Relaxed crystal structures

GdCu6O8I (Fm-3m), relaxed in r2SCAN+U:
{"group": "Fm-3m", "cell": {"a": 9.297}, "sites": [["Gd", "4a", 0, 0, 0], ["Cu", "24d", 0, 0.25, 0.25], ["I", "4b", 0.5, 0.5, 0.5], ["O", "32f", 0.1451, 0.1451, 0.1451]]}
